Relaxed structures from a DFT study of randomly placed H atoms on N sites in Ta2N (P-3m1); 12.1 per 100 lattice sites, or 36% of the N sites

They can include metastable forms, forms that only their symmetry keeps from distorting, and reference structures, such as a clean host or a free molecule. Many lattices were held, and may come from another functional. Learned potentials proposed many of the starting structures, and made any amorphous part.

A periodic cell (24 H, 42 N and 132 Ta atoms), relaxed in PBEsol with the lattice free:
198
Lattice="5.5796 -5.7813 9.6904 8.624 10.3675 -0.7969 -8.1799 7.8909 10.0173" pbc="T T T"
N 0.002 0.019 0.01
Ta 7.258 9.591 0.607
Ta 5.845 6.968 0.733
Ta 4.397 4.344 0.889
Ta 0.051 1.82 1.21
Ta 8.36 8.399 2.878
Ta 6.79 11.098 2.937
Ta 6.879 5.754 3.096
Ta 5.383 8.507 3.083
Ta 5.487 3.133 3.236
Ta 3.96 5.918 3.235
Ta 2.376 8.567 3.231
Ta 4.104 0.572 3.367
Ta 2.551 3.316 3.37
Ta 0.915 5.927 3.404
Ta 1.158 0.676 3.561
Ta -0.462 3.295 3.561
N 9.948 7.521 4.14
N 8.378 10.211 4.115
N 8.5 4.904 4.286
N 6.975 7.605 4.273
N 5.384 10.331 4.319
N 3.858 13.023 4.29
H 5.553 4.909 4.401
N 7.076 2.282 4.458
N 3.966 7.73 4.46
N 2.416 10.372 4.464
H 4.129 2.44 4.63
N 2.577 5.085 4.589
N 0.986 7.765 4.597
N 2.718 -0.218 4.773
N 1.174 2.483 4.751
H -0.426 5.19 4.758
H -1.808 2.628 4.963
Ta 11.6 6.693 5.323
Ta 8.522 6.7 5.492
Ta 6.988 9.431 5.506
Ta 5.524 12.177 5.498
Ta 3.839 14.813 5.514
Ta 7.115 4.07 5.684
Ta 5.566 6.834 5.679
Ta 4.008 9.522 5.71
Ta 2.483 12.198 5.662
Ta 5.687 1.47 5.827
Ta 4.193 4.27 5.823
Ta 2.567 6.884 5.816
Ta 0.991 9.584 5.812
Ta 4.288 -1.099 5.979
Ta 2.785 1.623 5.965
Ta 1.204 4.245 5.979
Ta -0.381 6.971 6.01
Ta -0.2 1.653 6.139
Ta -1.741 4.437 6.136
Ta -3.331 7.09 6.133
Ta 1.342 -1.044 6.155
Ta 12.576 5.417 7.71
Ta 9.575 5.562 7.839
Ta 11.253 2.883 7.859
Ta 7.993 8.199 7.859
Ta 6.436 10.889 7.869
Ta 4.87 13.676 7.857
Ta 8.291 2.938 8.002
Ta 6.574 5.59 7.993
Ta 5.058 8.313 7.992
Ta 3.509 11.046 7.982
Ta 1.918 13.74 8.015
Ta 6.835 0.299 8.128
Ta 5.296 3.009 8.16
Ta 3.6 5.71 8.178
Ta 2.061 8.385 8.197
Ta 0.56 11.089 8.188
Ta -0.965 13.855 8.179
Ta 5.294 -2.321 8.329
Ta 3.839 0.406 8.319
Ta 2.293 3.087 8.326
Ta 0.619 5.717 8.304
Ta -0.859 8.554 8.276
Ta -2.394 11.274 8.312
Ta 2.39 -2.196 8.486
Ta 0.834 0.492 8.471
Ta -0.78 3.111 8.504
Ta -2.252 5.955 8.479
Ta -3.828 8.634 8.496
Ta -5.19 5.995 8.659
H 11.164 4.736 9.013
N 8.083 10.057 9.04
N 9.646 7.352 9.058
N 9.844 2.064 9.218
H 8.195 4.847 9.188
H 3.634 12.783 9.227
N 2.035 15.567 9.22
N 6.874 2.136 9.348
H 6.711 7.42 9.252
H 5.087 10.26 9.28
H 0.648 12.852 9.348
N 8.413 -0.547 9.356
H 5.214 4.952 9.359
N 3.708 7.547 9.386
N 2.175 10.245 9.391
N -0.929 15.678 9.387
H 6.974 -3.196 9.543
N 5.431 -0.462 9.508
N 3.865 2.23 9.539
H 2.255 5.013 9.54
H 0.898 7.372 9.478
H -0.747 10.313 9.549
N -2.36 13.029 9.552
H 4.038 -3.171 9.702
N 2.422 -0.38 9.699
N 0.881 2.294 9.696
H -0.547 4.83 9.691
N -2.205 7.755 9.687
N -3.789 10.449 9.67
H -2.175 2.517 9.823
H -5.217 7.859 9.845
N -3.607 5.129 9.868
Ta 11.278 6.548 10.27
Ta 9.921 3.891 10.429
Ta 8.273 6.542 10.43
Ta 6.706 9.26 10.428
Ta 5.246 12.064 10.427
Ta 3.598 14.714 10.429
Ta 8.442 1.26 10.592
Ta 6.944 3.951 10.596
Ta 5.328 6.707 10.594
Ta 3.816 9.409 10.595
Ta 2.271 12.062 10.592
Ta 0.627 14.781 10.589
Ta 6.978 -1.353 10.722
Ta 5.474 1.369 10.729
Ta 3.997 4.058 10.732
Ta -0.723 12.224 10.725
Ta 2.383 6.752 10.79
Ta -0.537 6.94 10.84
Ta 0.81 9.487 10.783
Ta 4.031 -1.242 10.9
Ta 2.477 1.438 10.935
Ta 1.026 4.114 10.891
Ta -2.151 9.61 10.874
Ta -1.954 4.307 11.034
Ta 1.019 -1.21 11.072
Ta -0.506 1.479 11.078
Ta -3.562 6.944 11.06
Ta -5.172 9.648 11.069
Ta -6.547 7.053 11.221
Ta 9.392 5.431 12.788
Ta 7.765 8.072 12.766
Ta 6.18 10.748 12.78
Ta 4.714 13.493 12.779
Ta 6.399 5.458 12.944
Ta 4.818 8.175 12.938
Ta 1.724 13.607 12.934
Ta 3.243 10.909 12.958
Ta 4.916 2.837 13.117
Ta 3.428 5.58 13.103
Ta 1.883 8.291 13.077
Ta 0.274 10.981 13.082
Ta 3.575 0.26 13.229
Ta 0.36 5.627 13.238
Ta -1.107 8.348 13.232
Ta 1.997 2.997 13.272
Ta 2.188 -2.304 13.411
Ta 0.625 0.362 13.401
Ta -0.979 3.007 13.396
Ta -2.57 5.746 13.38
Ta -5.474 5.864 13.568
N 7.839 9.91 13.953
H 6.402 7.352 14.128
H 4.878 9.939 14.161
N 3.287 12.725 14.161
N 4.998 4.695 14.31
N 3.44 7.387 14.344
N 1.85 10.084 14.34
N 0.478 7.456 14.441
H 3.615 2.008 14.47
N 2.012 4.803 14.458
N 2.192 -0.522 14.642
N 0.6 2.145 14.63
H -0.958 4.876 14.606
N -2.507 7.562 14.594
N -2.357 2.243 14.791
H -3.851 4.894 14.76
Ta 6.459 9.111 15.363
Ta 4.863 11.85 15.356
Ta 5.112 6.56 15.499
Ta 3.503 9.229 15.526
Ta 1.906 11.908 15.532
Ta 3.599 3.933 15.686
Ta 2.028 6.59 15.682
Ta 0.46 9.257 15.693
Ta 0.624 3.954 15.801
Ta -0.963 6.658 15.797
Ta -0.799 1.328 16.01
Ta -2.247 4.069 15.994
Ta 6.054 10.689 17.695
Ta 1.654 8.149 18.016
Ta 0.109 5.474 18.182
Ta -1.221 2.909 18.324

A periodic cell (24 H, 42 N and 132 Ta atoms), relaxed in PBEsol with the lattice free:
198
Lattice="10.6382 8.2972 0.3153 -3.7171 7.5539 9.3686 7.705 -8.0494 10.4711" pbc="T T T"
Ta 2.903 1.895 1.378
Ta 4.505 4.618 1.389
Ta 7.429 4.761 1.503
Ta 9.092 7.358 1.528
Ta 0.515 3.286 3.546
Ta 1.897 0.676 3.708
Ta 3.431 3.485 3.685
Ta 4.95 6.178 3.702
Ta 6.563 8.825 3.713
Ta 9.524 8.959 3.849
Ta 3.265 -1.905 3.865
Ta 4.829 0.87 3.875
Ta 6.448 3.507 3.881
Ta 7.936 6.23 3.893
Ta 7.799 0.901 4.03
Ta 9.386 3.639 4.012
Ta 10.914 6.339 4.033
N 0.393 5.151 4.745
H 1.766 2.475 4.912
N 3.359 5.302 4.919
N 4.894 7.964 4.902
H 7.919 8.034 5.046
N 9.488 10.764 5.044
H 3.303 0.08 5.071
N 4.795 2.673 5.069
N 6.35 5.358 5.076
N 4.667 -2.671 5.232
N 6.202 0.039 5.246
H 7.744 2.656 5.25
N 10.888 8.141 5.237
N 9.35 5.433 5.259
N 9.171 0.114 5.403
N 10.763 2.832 5.396
N 12.348 5.525 5.408
Ta -1.168 4.274 5.957
Ta 0.229 1.636 6.123
Ta 1.802 4.415 6.127
Ta 3.223 7.179 6.1
Ta 4.936 9.77 6.118
Ta 3.154 1.836 6.269
Ta 4.768 4.488 6.277
Ta 6.283 7.17 6.298
Ta 7.906 9.879 6.269
Ta 4.539 -0.809 6.438
Ta 9.243 7.3 6.45
Ta 6.147 1.848 6.452
Ta 7.763 4.575 6.457
Ta 6.052 -3.443 6.627
Ta 7.582 -0.736 6.621
Ta 9.157 1.947 6.605
Ta 10.744 4.623 6.623
Ta 12.251 7.314 6.624
Ta 12.16 2.02 6.754
Ta 13.774 4.701 6.769
Ta -0.711 5.815 8.324
Ta 0.926 8.45 8.33
Ta 0.716 3.24 8.439
Ta 2.245 5.906 8.446
Ta 3.905 8.639 8.468
Ta 5.368 11.348 8.476
Ta 7.034 13.965 8.485
Ta 2.182 0.608 8.627
Ta 3.739 3.254 8.646
Ta 5.166 6.01 8.617
Ta 6.877 8.688 8.625
Ta 8.416 11.331 8.623
Ta 3.427 -2.033 8.799
Ta 5.129 0.631 8.791
Ta 6.618 3.426 8.768
Ta 8.132 6.095 8.793
Ta 9.849 8.76 8.792
Ta 6.427 -1.953 8.938
Ta 8.028 0.827 8.932
Ta 11.086 6.191 8.942
Ta 9.563 3.493 8.954
Ta 7.995 -4.602 9.123
Ta 9.43 -1.831 9.115
Ta 11.083 0.807 9.116
Ta 12.531 3.571 9.092
Ta 15.559 3.666 9.216
Ta 12.46 -1.798 9.277
Ta 14.014 0.977 9.262
N -3.682 7.524 9.363
N -0.708 7.642 9.529
H 0.817 10.235 9.489
N 0.683 5.023 9.684
H 2.35 7.91 9.65
N 3.787 10.451 9.68
N 5.389 13.127 9.69
N 2.072 2.409 9.814
N 3.614 5.121 9.826
H 5.265 7.992 9.824
N 6.766 10.518 9.808
H 8.363 13.145 9.81
H 3.521 -0.056 10.013
H 4.908 2.298 9.998
N 6.567 5.231 10
H 8.262 8.055 9.97
H 9.655 10.478 10.015
N 4.865 -2.819 10.15
H 11.269 8.25 10.145
N 7.988 2.598 10.169
N 9.537 5.297 10.167
N 6.318 -5.444 10.275
N 7.861 -2.714 10.303
H 6.265 -0.07 10.349
N 9.394 -0.029 10.315
N 10.964 2.669 10.303
N 12.513 5.409 10.321
N 13.97 2.795 10.449
H 9.327 -5.33 10.486
N 10.829 -2.646 10.456
H 12.379 -0.009 10.483
N 15.399 0.15 10.638
H 13.743 -2.617 10.653
Ta -2.281 6.733 10.732
Ta -0.912 4.168 10.907
Ta 0.647 6.838 10.91
Ta 2.164 9.612 10.875
Ta 2.069 4.214 11.037
Ta 3.511 6.969 11.028
Ta 5.169 9.687 11.063
Ta 6.793 12.287 11.057
Ta 5.006 4.368 11.224
Ta 6.461 7.056 11.203
Ta 8.146 9.719 11.224
Ta 3.403 1.63 11.264
Ta 6.349 1.784 11.349
Ta 4.718 -0.99 11.372
Ta 7.95 4.422 11.371
Ta 9.417 7.133 11.382
Ta 11.084 9.902 11.373
Ta 6.302 -3.623 11.497
Ta 7.688 -0.833 11.488
Ta 9.397 1.772 11.534
Ta 10.936 4.499 11.527
Ta 12.378 7.243 11.517
Ta 7.701 -6.271 11.663
Ta 9.264 -3.51 11.679
Ta 10.798 -0.844 11.687
Ta 12.388 1.873 11.666
Ta 13.924 4.602 11.676
Ta 13.783 -0.686 11.831
Ta 15.376 1.968 11.819
Ta 1.073 3 13.425
Ta 2.53 5.765 13.405
Ta 3.978 3.14 13.519
Ta 2.462 0.333 13.591
Ta 5.494 5.875 13.55
Ta 7.093 8.557 13.565
Ta 8.659 11.246 13.555
Ta 5.451 0.501 13.726
Ta 6.93 3.217 13.732
Ta 8.434 5.943 13.716
Ta 10.076 8.651 13.709
Ta 6.683 -2.142 13.841
Ta 8.349 0.573 13.858
Ta 9.821 3.378 13.862
Ta 11.383 6.045 13.869
Ta 9.637 -2.004 14.001
Ta 11.235 0.774 13.991
Ta 12.777 3.42 13.989
Ta 14.358 6.081 14.014
Ta 15.775 3.496 14.157
H 3.91 4.963 14.745
H 2.465 2.384 14.753
H 3.909 -0.127 14.915
N 5.312 2.355 14.912
N 6.859 5.072 14.929
H 8.43 7.765 14.929
N 10.044 10.438 14.936
N 5.138 -2.971 15.075
H 6.784 -0.053 15.117
H 8.167 2.275 15.054
N 9.827 5.154 15.113
N 11.429 7.816 15.097
N 11.209 2.543 15.24
N 12.792 5.198 15.23
H 9.522 -0.15 15.365
N 14.201 2.621 15.352
Ta 3.694 1.523 16.116
Ta 5.258 4.194 16.114
Ta 6.829 6.872 16.133
Ta 5.023 -1.153 16.258
Ta 6.627 1.585 16.337
Ta 8.251 4.292 16.314
Ta 9.764 6.99 16.287
Ta 11.427 9.584 16.3
Ta 7.947 -1.043 16.435
Ta 9.563 1.731 16.428
Ta 11.217 4.33 16.489
Ta 12.788 6.986 16.477
Ta 14.202 4.407 16.597
Ta 5.608 0.337 18.622
Ta 7.232 3.039 18.665
Ta 10.102 3.179 18.782
Ta 11.689 5.944 18.792
Ta 13.281 8.589 18.77

A periodic cell (24 H, 42 N and 132 Ta atoms), relaxed in PBEsol with the lattice free:
198
Lattice="-6.2418 5.649 10.1715 -10.9227 -7.8808 -5.4032 3.1191 -9.5147 9.2139" pbc="T T T"
Ta -10.925 -9.123 -1.85
Ta -12.485 -6.608 -1.704
Ta -9.391 -6.533 -1.687
Ta -7.746 -4.053 -1.547
Ta -4.688 -4.006 -1.541
N -9.364 -10.051 -0.62
H -7.769 -7.574 -0.458
N -10.941 -7.52 -0.469
N -6.234 -5.037 -0.351
N -12.507 -5.026 -0.328
H -9.2 -5.036 -0.319
H -4.787 -2.517 -0.167
Ta -7.848 -11.033 0.585
Ta -6.218 -8.57 0.718
Ta -9.398 -8.433 0.749
Ta -7.746 -6.02 0.877
Ta -10.95 -5.9 0.893
Ta -4.684 -5.932 0.871
Ta -12.494 -3.465 1.081
Ta -9.338 -3.541 1.068
Ta -6.237 -3.48 1.073
Ta -3.128 -3.428 1.054
Ta -4.651 -1.023 1.185
Ta -1.52 -0.991 1.194
Ta -7.806 -13.959 2.764
Ta -9.4 -11.466 2.931
Ta -6.297 -11.443 2.921
Ta -4.694 -8.951 3.083
Ta -10.894 -8.885 3.077
Ta -7.794 -8.885 3.075
Ta -3.119 -6.393 3.22
Ta -12.41 -6.328 3.23
Ta -9.325 -6.334 3.237
Ta -6.219 -6.313 3.24
Ta -13.986 -3.847 3.341
Ta -10.893 -3.792 3.391
Ta -7.786 -3.78 3.394
Ta -4.666 -3.805 3.373
Ta -1.565 -3.816 3.369
Ta -3.118 -1.283 3.547
Ta -9.362 -1.27 3.553
Ta -6.234 -1.187 3.569
H -9.296 -14.925 3.977
N -6.254 -14.927 3.959
H -4.565 -12.389 4.112
N -7.831 -12.354 4.156
N -3.15 -9.866 4.311
N -9.356 -9.813 4.301
N -6.264 -9.841 4.317
N -10.905 -7.281 4.446
N -7.771 -7.274 4.449
N -4.67 -7.315 4.436
N -1.568 -7.331 4.454
H -12.547 -4.787 4.608
N -3.119 -4.761 4.579
N -9.343 -4.717 4.609
H -6.251 -4.741 4.607
N 0.007 -4.736 4.609
N -17.141 -2.269 4.774
N -14.022 -2.28 4.757
N -10.935 -2.204 4.776
N -7.78 -2.193 4.768
N -4.687 -2.214 4.75
N -1.549 -2.207 4.76
N -9.348 0.305 4.922
H -6.307 0.334 4.906
N -3.121 0.324 4.925
Ta -7.802 -15.855 5.19
Ta -9.4 -13.351 5.321
Ta -6.302 -13.328 5.327
Ta -4.692 -10.89 5.484
Ta -7.796 -10.76 5.548
Ta -10.919 -10.747 5.524
Ta -3.125 -8.267 5.684
Ta -0.005 -8.256 5.666
Ta -12.429 -8.24 5.668
Ta -9.337 -8.182 5.675
Ta -6.224 -8.198 5.677
Ta -13.983 -5.825 5.834
Ta -10.884 -5.685 5.832
Ta -7.773 -5.653 5.811
Ta -4.665 -5.686 5.811
Ta -1.562 -5.679 5.828
Ta 1.536 -5.686 5.819
Ta -15.567 -3.332 5.934
Ta -12.471 -3.249 5.954
Ta -6.231 -3.184 5.969
Ta -9.351 -3.118 5.999
Ta -3.127 -3.15 5.979
Ta -0.01 -3.115 5.98
Ta -14.08 -0.684 6.14
Ta -7.801 -0.601 6.131
Ta -4.658 -0.621 6.127
Ta -10.902 -0.609 6.156
Ta -1.567 -0.602 6.157
Ta -6.185 1.838 6.286
Ta -3.12 1.932 6.314
Ta -10.945 -13.571 7.703
Ta -7.852 -13.567 7.684
Ta -6.249 -11.166 7.846
Ta -12.532 -11.084 7.827
Ta -9.399 -11.126 7.826
Ta -3.138 -11.061 7.839
Ta 0.026 -11.105 7.82
Ta -7.808 -8.678 8.013
Ta -4.726 -8.665 8.012
Ta -1.534 -8.65 7.999
Ta -10.944 -8.618 8.019
Ta 1.575 -8.58 8.023
Ta -14.054 -8.492 8.03
Ta -0.034 -6.096 8.147
Ta -9.342 -6.072 8.151
Ta -3.144 -6.111 8.163
Ta -15.623 -6.003 8.153
Ta -6.24 -6 8.19
Ta -12.457 -5.938 8.191
Ta -10.895 -3.532 8.329
Ta -7.779 -3.513 8.337
Ta -4.669 -3.486 8.349
Ta -1.579 -3.45 8.344
Ta -14.092 -3.426 8.334
Ta -12.442 -0.984 8.471
Ta -9.337 -0.975 8.458
Ta -6.248 -0.867 8.494
Ta -3.151 -0.869 8.494
Ta -7.84 1.625 8.635
Ta -4.677 1.654 8.657
Ta -6.242 4.053 8.758
H -4.662 -12.054 9.037
H -7.72 -12.053 9.059
H -10.912 -12.044 9.05
N -6.248 -9.564 9.244
N -12.513 -9.503 9.238
N -9.363 -9.541 9.23
N 0.014 -9.544 9.216
H -3.153 -9.598 9.265
N -10.93 -6.995 9.381
N -7.801 -7.029 9.367
N -4.672 -7.03 9.381
N -1.58 -7.028 9.387
H -14.015 -6.926 9.375
N -9.335 -4.451 9.542
N -3.142 -4.458 9.513
N -0.037 -4.478 9.525
H -12.677 -4.401 9.51
H -6.225 -4.412 9.532
N -10.925 -1.907 9.694
N -7.783 -1.883 9.698
N -4.696 -1.88 9.688
H -1.641 -1.88 9.678
N -9.379 0.623 9.824
H -3.243 0.614 9.845
H -6.146 0.625 9.86
H -7.765 3.145 9.994
H -4.763 3.059 10.068
Ta -7.816 -10.553 10.414
Ta -4.727 -10.559 10.421
Ta -10.94 -10.511 10.4
Ta -3.13 -8.068 10.562
Ta -9.358 -7.95 10.599
Ta -0.037 -7.96 10.578
Ta -12.475 -7.9 10.595
Ta -6.238 -7.944 10.593
Ta -4.668 -5.408 10.744
Ta -1.585 -5.385 10.728
Ta -10.915 -5.382 10.762
Ta -7.797 -5.4 10.765
Ta -9.35 -2.829 10.909
Ta -6.253 -2.836 10.926
Ta -3.16 -2.821 10.91
Ta -4.696 -0.31 11.098
Ta -7.838 -0.249 11.055
Ta -6.236 2.121 11.238
Ta -12.471 -10.874 12.786
Ta -9.37 -10.729 12.798
Ta -10.97 -8.255 12.925
Ta -1.531 -8.251 12.911
Ta -7.782 -8.223 12.936
Ta -4.687 -8.194 12.947
Ta -9.389 -5.796 13.039
Ta -6.228 -5.781 13.072
Ta -3.088 -5.733 13.075
Ta -7.817 -3.329 13.274
Ta -4.708 -3.255 13.252
Ta -6.25 -0.709 13.405
H -9.29 -9.198 14.067
H -7.9 -6.75 14.308
H -4.665 -6.709 14.305
N -1.56 -6.673 14.302
H -3.069 -4.173 14.433
N -6.232 -4.2 14.483
N -4.684 -1.645 14.621
Ta -9.398 -7.765 15.494
Ta -6.22 -7.629 15.522
Ta -7.831 -5.235 15.655
Ta -4.708 -5.191 15.659
Ta -1.582 -5.105 15.706
Ta -3.136 -2.616 15.816
